Relaxed structures: amorphous C65B35 at 2.521 g/cm³

A learned potential made each cell by melting and quenching, and DFT then relaxed it at 0 K.

A cell of the glass, at a fixed density (B34C63), relaxed in r2SCAN+rVV10:
97
Lattice="9.0471 0 0 0 9.0471 0 0 0 9.0471" pbc="T T T"
B 0.017 6.419 0.173
B 2.788 8.45 0.344
C 0.131 1.253 0.359
C 8.475 0.011 0.475
B 3.951 5.917 0.588
B 4.762 8.44 0.618
C 7.824 4.226 0.724
C 6.282 8.316 0.713
C 5.136 3.619 0.907
C 3.781 0.476 1.023
B 1.463 5.801 0.988
C 1.332 3.224 1.32
C 2.73 2.638 1.366
B 0.051 7.92 1.372
B 6.416 4.335 1.458
B 0.518 1.955 1.67
C 2.214 6.878 1.796
C 6.633 7.438 1.781
B 3.995 3.398 1.942
C 1.61 8.135 1.852
C 1.303 4.527 2.016
B 8.841 4.815 1.955
C 7.949 7.103 2.135
C 3.199 1.336 2.156
C 3.403 6.104 2.254
B 5.709 6.521 2.647
B 1.945 0.346 2.797
B 2.696 4.721 2.784
C 6.485 5.175 2.792
C 7.965 5.747 2.871
C 0.728 1.312 3.054
B 4.019 2.1 3.283
C 4.36 6.736 3.347
C 3.771 3.618 3.526
C 5.237 1.421 3.866
B 3.959 8.105 3.875
C 7.089 3.131 4.122
C 6.235 4.404 4.119
C 0.275 1.829 4.209
C 5.093 0.052 4.305
C 6.488 1.865 4.271
C 8.503 3.12 4.257
C 8.333 5.624 4.398
C 2.486 8.368 4.48
C 4.726 4.291 4.567
C 0.129 4.356 4.72
C 1.69 7.06 4.676
B 4.059 5.8 4.786
C 2.413 5.882 4.832
B 0.118 6.852 4.909
C 6.361 8.795 5.001
C 7.115 0.896 5.113
B 1.611 4.583 5.092
C 6.934 5.291 5.145
B 2.116 0.539 5.311
B 4.001 0.051 5.52
B 0.589 1.275 5.681
B 6.035 6.397 5.783
C 6.76 7.739 5.942
C 3.192 1.426 5.985
B 8.444 3.542 5.967
C 4.736 3.527 6.091
C 8.307 7.607 6.054
C 3.403 2.799 6.213
C 7.225 4.458 6.439
B 8.009 0.997 6.47
B 2.216 3.809 6.485
C 0.088 8.78 6.499
C 4.686 6.118 6.584
C 9.004 2.273 6.678
B 6.017 8.835 6.842
B 6.126 3.33 6.852
C 4.427 8.536 6.885
C 8.679 6.521 6.959
B 4.736 4.758 7.258
C 7.877 5.392 7.414
C 4.305 7.228 7.435
C 1.074 8.292 7.442
B 3.582 0.604 7.534
C 6.886 0.788 7.698
C 0.795 6.877 7.711
C 1.803 4.451 7.865
C 2.059 0.031 8.093
C 6.569 2.299 8.095
C 0.158 2.357 8.172
B 3.087 3.796 8.433
C 1.495 5.784 8.475
B 1.548 1.411 8.636
C 4.069 1.433 8.787
B 7.855 2.914 8.836
B 1.172 3.348 8.782
C 8.046 5.333 8.78
C 3.969 7.232 8.841
C 4.397 4.585 8.862
C 7.211 9.004 8.949
C 2.864 2.323 8.974
B 5.314 2.372 8.99

A cell of the glass, at a fixed density (B34C64), relaxed in r2SCAN+rVV10:
98
Lattice="9.0792 0 0 0 9.0792 0 0 0 9.0792" pbc="T T T"
C 4.112 5.607 0.032
C 4.006 1.575 0.144
C 1.079 5.766 0.146
B 2.756 3.944 0.212
C 7.478 1.543 0.376
B 6.927 3.099 0.402
C 6.943 7.03 0.354
C 5.308 4.958 0.613
B 8.775 5.074 0.579
C 3.481 6.586 0.92
B 7.923 8.003 0.986
C 3.164 1.278 1.233
C 6.378 5.997 1.246
C 2.147 5.951 1.306
C 2.429 4.461 1.74
C 7.643 5.19 1.691
C 4.938 4.068 1.788
B 7.22 1.074 1.896
C 2.219 1.424 1.984
C 6.129 3.227 2.006
C 4.244 6.997 2.131
C 5.631 6.858 2.251
C 3.708 3.962 2.391
C 1.483 6.583 2.426
C 7.511 8.487 2.442
C 6.031 1.892 2.507
B 7.42 3.906 2.586
C 1.325 4.327 2.84
C 6.33 7.904 2.959
C 8.15 0.587 3.128
C 1.384 1.698 3.088
B 0.553 3.042 3.139
C 0.658 5.63 3.073
C 2.071 7.605 3.137
C 3.495 7.666 3.126
B 0.558 0.424 3.4
C 5.383 1.734 3.725
C 8.214 3.199 3.72
C 3.502 3.367 3.712
C 1.274 8.267 4.15
B 2.318 2.151 4.247
B 2.274 4.209 4.234
C 8.904 5.861 4.199
B 7.896 1.801 4.349
C 5.826 8.381 4.254
C 4.438 2.602 4.383
B 4.246 8.029 4.378
C 5.656 0.694 4.607
B 8.056 4.561 4.754
B 0.248 7.173 4.954
B 6.317 4.855 5.262
B 6.803 7.598 5.324
B 2.198 8.777 5.289
C 2.442 5.053 5.457
C 2.251 1.604 5.665
C 5.99 6.344 5.7
C 3.641 7.985 5.824
C 4.566 2.499 5.879
C 1.551 6.198 5.923
B 4.438 6.445 5.901
C 8.249 8.028 5.92
C 5.4 1.048 6.015
C 8.013 1.713 6.012
B 8.869 0.377 6.053
C 5.114 4.013 6.121
C 8.794 4.168 6.177
C 1.367 0.58 6.318
C 3.793 5.03 6.289
C 3.285 2.027 6.569
B 2.36 7.36 6.586
C 8.682 2.842 6.68
B 1 4.963 6.674
B 4.544 8.913 6.749
B 6.739 1.217 6.861
B 6.339 5.823 7.153
C 6.017 4.307 7.347
B 7.64 4.26 7.405
B 8.181 7.712 7.491
C 1.769 0.402 7.828
B 3.35 5.18 7.844
B 2.938 1.558 7.97
C 7.124 6.776 8.014
C 2.158 7.939 8.029
C 1.802 4.905 8.136
C 0.11 2.803 8.161
B 1.612 3.272 8.232
C 4.747 8.326 8.186
C 6.602 0.861 8.378
B 6.288 8.21 8.468
C 0.515 0.489 8.661
B 5.103 0.654 8.719
C 5.668 3.796 8.733
B 0.968 7.247 8.721
C 8.218 3.914 8.815
B 3.504 7.655 8.783
C 8.859 1.579 8.876
C 8.963 8.284 8.94
B 4.272 3.074 9.036

A cell of the glass, at a fixed density (B36C66), relaxed in r2SCAN+rVV10:
102
Lattice="9.1992 0 0 0 9.1992 0 0 0 9.1992" pbc="T T T"
C 3.445 1.948 0.071
C 4.8 2.198 0.142
B 5.24 4.918 0.214
C 3.18 0.576 0.322
B 3.406 6.832 0.444
C 5.506 0.945 0.678
C 7.137 7.221 0.805
C 4.407 9.147 0.774
B 0.683 6.12 1.094
C 8.708 5.095 1.207
B 7.314 5.732 1.281
C 2.253 5.867 1.336
B 5.709 6.997 1.438
C 0.283 7.545 1.433
C 4.392 7.819 1.396
C 8.194 8.057 1.408
C 5.841 5.434 1.581
C 2.447 4.469 1.72
C 1.307 3.655 2.075
C 3.631 3.87 2.132
C 9.154 4.133 2.189
B 7.856 0.06 2.254
C 1.35 7.892 2.276
C 8.73 1.322 2.401
C 1.74 2.373 2.416
B 4.99 4.494 2.433
B 5.681 1.117 2.498
C 0.947 1.267 2.512
C 2.188 6.75 2.525
B 3.272 2.39 2.562
C 6.394 2.494 2.726
B 7.929 2.615 2.665
B 1.683 9.196 2.863
B 4.106 8.003 2.968
C 6.702 0.163 3.346
C 4.051 1.224 3.383
C 5.751 3.572 3.462
C 8.474 3.993 3.483
C 3.18 9.133 3.589
B 7.914 1.074 3.804
C 2.526 6.279 3.808
C 5.215 7.507 3.977
B 7.072 4.039 4.111
C 3.64 5.422 4.169
C 6.379 8.225 4.186
B 4.973 6.122 4.543
C 4.603 1.745 4.632
C 4.797 3.181 4.632
C 2.175 8.99 4.639
B 0.264 4.149 4.657
C 1.424 6.615 4.684
B 3.488 4.057 4.789
C 1.098 7.979 4.804
C 8.787 0.961 5.101
B 8.875 8.584 5.116
C 1.129 3.024 5.217
C 0.851 1.701 5.261
B 6.322 5.548 5.413
C 0.642 5.554 5.394
C 7.332 8 5.411
C 6.873 4.072 5.635
C 1.947 0.832 5.681
C 4.638 0.952 5.835
C 2.392 3.595 5.828
B 5.377 3.78 5.997
C 7.284 6.573 5.96
B 7.767 1.156 6.254
B 3.259 1.373 6.339
B 1.705 4.892 6.347
B 8.814 6.361 6.331
C 6.89 9.085 6.507
C 5.411 0.074 6.592
B 7.714 3.722 6.828
C 3.199 2.849 6.91
B 1.863 0.335 7.15
C 7.99 2.278 7.233
C 4.434 3.766 7.297
B 7.207 6.188 7.539
C 0.268 7.205 7.502
C 4.665 8.445 7.454
B 3.632 5.115 7.776
C 2.066 5.385 7.75
C 8.931 8.506 7.934
B 3.267 8.86 7.891
C 7.6 4.742 7.995
C 1.549 6.784 7.955
C 7.407 8.716 8.011
B 5.299 7.221 8.125
C 0.613 0.412 8.23
C 1.023 4.387 8.246
B 2.516 2.634 8.275
B 9.167 1.921 8.377
C 1.08 3.026 8.378
C 6.836 7.391 8.472
B 6.855 3.414 8.56
C 4.484 6.014 8.619
C 5.286 3.436 8.686
C 2.374 7.625 8.728
C 7.635 2.101 8.801
B 8.881 4.782 8.856
B 6.891 0.777 9.004
B 1.9 9.04 9.066

A cell of the glass, at a fixed density (B34C64), relaxed in r2SCAN+rVV10:
98
Lattice="9.0792 0 0 0 9.0792 0 0 0 9.0792" pbc="T T T"
B 8.975 5.495 0.093
C 6.591 0.274 0.263
B 5.892 2.852 0.267
B 3.47 3.786 0.284
C 4.337 5.205 0.253
B 3.249 6.205 0.458
B 3.688 0.106 0.559
C 0.479 6.847 0.579
C 7.568 5.09 0.672
B 5.253 8.267 0.852
C 4.639 2.766 0.984
C 8.324 7.642 0.992
B 7.13 6.508 1.116
C 2.239 8.672 1.072
C 1.49 0.956 1.191
C 3.813 1.591 1.326
C 2.476 1.999 1.482
C 6.21 0.415 1.642
C 2.38 3.501 1.559
B 4.768 5.796 1.653
C 5.776 6.975 1.707
B 7.558 4.055 1.872
C 1.103 4.227 1.872
B 1.231 5.882 1.912
B 4.65 0.419 2.018
C 2.856 6.367 1.996
B 0.233 0.882 2.068
C 8.508 8.618 2.185
B 2.93 7.902 2.279
B 4.876 3.537 2.409
C 9.036 3.552 2.429
C 7.117 8.889 2.719
C 3.308 3.895 2.83
C 6.442 3.628 2.894
C 3.756 5.396 2.879
C 0.001 2.13 3.038
C 6.294 7.582 3.106
C 0.509 6.436 3.314
B 0.381 8.03 3.33
C 3.947 8.699 3.261
B 8.068 4.363 3.552
C 8.281 5.86 3.637
C 7.822 1.945 3.828
B 1.475 2.144 3.879
C 7.215 0.632 4.035
C 2.48 3.36 3.95
C 7.156 6.724 3.993
C 5.175 8.053 4.051
C 7.175 3.247 4.225
C 3.453 0.57 4.279
C 4.045 5.788 4.315
C 0.902 8.801 4.6
C 2.011 0.901 4.67
B 1.058 6.133 4.721
B 5.869 0.257 4.923
C 4.554 1.125 4.923
C 4.56 6.994 4.886
B 8.457 0.154 5.017
C 2.673 3.878 5.193
C 3.603 4.943 5.342
B 7.131 6.696 5.404
C 6.721 3.352 5.666
C 4.462 2.152 5.832
B 1.425 7.902 5.777
C 1.457 6.412 6.053
C 5.432 3.075 6.211
C 2.143 1.053 6.253
C 1.946 3.475 6.414
C 4.421 7.041 6.407
C 7.885 0.221 6.471
C 7.732 3.832 6.514
C 6.478 0.173 6.558
B 1.167 2.121 6.718
B 3.715 5.644 6.68
B 3.217 2.128 6.764
B 8.23 5.198 6.939
C 7.285 6.507 6.861
C 2.172 8.762 6.855
C 2.24 5.944 7.244
B 5.689 6.37 7.198
B 4.72 3.934 7.299
B 1.532 4.589 7.361
C 3.492 7.971 7.432
B 7.434 7.967 7.466
B 8.738 0.196 7.837
C 0.073 2.042 7.825
C 3.399 3.194 7.858
C 8.345 3.315 7.949
B 5.729 0.242 7.985
C 0.206 4.558 8.033
C 5.008 5.268 8.03
C 1.175 8.827 8.022
C 2.616 6.961 8.331
C 4.331 8.843 8.303
B 0.929 1.154 8.739
C 7.773 8.538 8.928
B 7.209 3.718 8.951
C 1.552 7.779 9.053

A cell of the glass, at a fixed density (B36C66), relaxed in r2SCAN+rVV10:
102
Lattice="9.1992 0 0 0 9.1992 0 0 0 9.1992" pbc="T T T"
C 3.449 2.167 0.04
C 4.967 4.469 0.156
C 7.321 8.962 0.287
C 6.687 2.259 0.436
C 3.506 4.986 0.491
B 0.757 2.77 0.739
C 8.785 3.824 0.662
C 4.84 0.272 0.849
B 7.219 3.658 0.902
C 7.308 1.107 0.984
B 3.56 6.496 1.233
C 5.052 7.151 1.221
C 0.517 1.31 1.285
B 4.405 1.711 1.335
C 8.952 6.696 1.305
C 6.066 4.66 1.38
B 8.016 7.927 1.414
C 1.938 8.567 1.372
C 3.052 4.7 1.859
C 4.947 8.483 1.855
C 1.546 0.56 2.025
B 6.038 6.151 2.003
C 2.655 7.559 2.01
C 8.282 1.1 2.089
B 0.042 4.271 2.093
C 0.368 5.887 2.339
B 1.645 4.787 2.415
C 8.251 8.867 2.591
C 4.464 2.025 2.839
B 5.41 4.117 2.78
C 3.877 4.361 3.021
B 7.995 2.169 3.204
C 1.968 0.907 3.317
B 5.411 8.911 3.28
C 8.593 3.575 3.411
C 2.769 7.752 3.406
C 5.518 1.26 3.484
B 0.994 3.533 3.497
C 6.453 6.579 3.528
C 3.555 2.874 3.691
C 0.626 6.05 3.769
C 2.003 2.304 3.87
C 8.537 8.566 3.897
C 6.569 2.109 4.024
C 7.583 4.424 4.001
C 2.478 9.015 4.019
C 6.276 3.692 4.134
C 1.53 4.934 4.165
C 7.535 5.867 4.17
B 8.705 6.976 4.242
C 6.036 7.825 4.196
B 3.344 5.302 4.267
C 3.198 6.827 4.401
C 8.561 0.47 4.811
C 7.686 1.599 4.918
B 3.715 3.084 5.305
C 2.833 8.875 5.437
B 1.975 2.514 5.492
B 5.558 4.241 5.482
C 6.43 8.171 5.512
C 4.002 4.644 5.639
C 3.128 7.451 5.628
B 4.175 0.558 5.672
B 2.193 4.344 5.651
C 7.91 2.466 6.043
B 0.055 0.505 6.187
B 5.619 0.033 6.298
C 3.774 1.901 6.34
C 1.104 1.624 6.59
B 2.537 0.599 6.687
B 0.019 2.925 6.678
B 7.45 7.858 6.652
B 6.838 3.002 6.913
C 6.321 4.421 6.882
B 4.196 5.475 6.913
C 3.473 6.846 6.938
B 7.777 5.203 6.957
C 1.597 4.919 7.058
C 0.052 4.432 7.202
C 8.468 8.874 7.174
B 1.906 6.366 7.42
C 7.163 6.585 7.442
C 5.658 0.63 7.749
B 4.444 1.902 7.807
C 5.372 5.1 7.957
C 3.804 7.77 7.99
B 1.21 1.796 8.141
B 6.17 2.057 8.126
C 5.981 6.437 8.114
C 2.971 8.952 8.089
C 8.482 0.041 8.506
B 2.4 4.345 8.499
C 1.104 7.135 8.479
B 9.078 4.849 8.752
C 5.176 7.502 8.816
C 5.833 8.907 8.941
C 0.468 0.735 9.035
C 2.08 2.879 8.968
B 1.583 8.543 9.039
B 3.655 0.66 9.074
B 4.927 2.913 9.155
C 0.238 6.304 9.173

A cell of the glass, at a fixed density (B34C64), relaxed in r2SCAN+rVV10:
98
Lattice="9.0792 0 0 0 9.0792 0 0 0 9.0792" pbc="T T T"
B 5.125 0.121 0.217
C 6.258 1.121 0.223
C 8.563 2.749 0.221
B 0.822 3.486 0.233
B 9.031 0.194 0.46
B 7.492 6.404 0.526
C 4.295 3.902 0.708
C 2.758 1.565 0.97
B 0.946 6.077 1.015
C 6.007 5.838 1.09
C 8.542 1.652 1.155
B 4.112 2.408 1.219
C 1.746 2.763 1.333
C 5.473 4.458 1.346
C 2.301 6.81 1.278
C 7.162 1.072 1.413
C 8.62 6.611 1.576
C 8.903 8.169 1.599
C 4.967 8.472 1.557
B 7.468 8.676 1.695
B 0.728 1.784 2.04
B 2.697 0.611 2.226
C 6.223 8.027 2.283
C 5.927 3.605 2.354
B 3.201 7.244 2.362
C 5.146 2.274 2.493
B 2.412 3.521 2.479
C 3.937 8.747 2.499
C 6.253 6.548 2.555
C 6.354 1.334 2.738
C 7.758 6.229 2.854
B 0.632 8.505 2.916
C 1.329 0.802 3.088
C 7.088 3.646 3.158
B 8.126 4.75 3.231
B 1.924 4.814 3.266
C 6.152 9.064 3.484
C 4.273 2.128 3.728
B 7.175 2.228 3.705
C 5.238 6.25 3.747
C 3.694 6.556 3.694
C 3.083 2.836 3.752
C 0.461 4.645 3.893
C 4.696 8.797 3.858
C 0.603 7.547 4.138
B 8.301 6.772 4.188
B 1.172 6.04 4.309
C 2.685 5.692 4.363
B 1.25 1.45 4.516
C 4.545 7.44 4.531
C 4.276 0.934 4.553
C 5.592 5.208 4.723
C 7.044 0.109 4.774
C 7.611 1.372 4.888
C 2.195 2.697 4.911
B 0.736 3.446 4.949
C 0.718 8.232 5.423
B 4.591 4.322 5.534
C 6.729 5.25 5.536
C 7.797 6.2 5.545
C 0.803 0.494 5.665
B 8.798 1.847 5.746
C 3.127 4.967 5.718
C 3.686 0.764 5.801
C 4.489 7.305 6.046
B 7.054 8.231 6.025
B 2.566 1.72 6.08
B 2.06 3.863 6.114
C 5.521 3.473 6.503
C 6.719 4.22 6.524
B 0.211 3.468 6.606
C 8.773 6.088 6.595
B 0.127 7.489 6.584
C 5.784 7.605 6.644
B 3.752 6.044 6.717
B 3.62 8.527 6.697
C 0.524 1.014 7.032
B 4.386 1.273 7.152
C 5.445 2.332 7.298
C 1.799 1.726 7.441
C 7.814 3.946 7.388
C 1.465 3.174 7.54
C 8.061 8.233 7.452
B 8.806 5.139 7.742
C 8.912 0.158 7.966
C 6.032 7.193 7.956
C 2.843 8.453 8.11
C 4.103 0.226 8.199
C 6.421 2.11 8.33
C 3.831 5.916 8.311
C 7.56 2.966 8.416
B 2.063 4.311 8.431
C 7.335 7.321 8.372
B 2.597 0.922 8.578
C 3.487 4.594 8.898
C 0.831 5.112 8.88
B 5.165 6.424 8.929
B 2.93 7.114 8.934
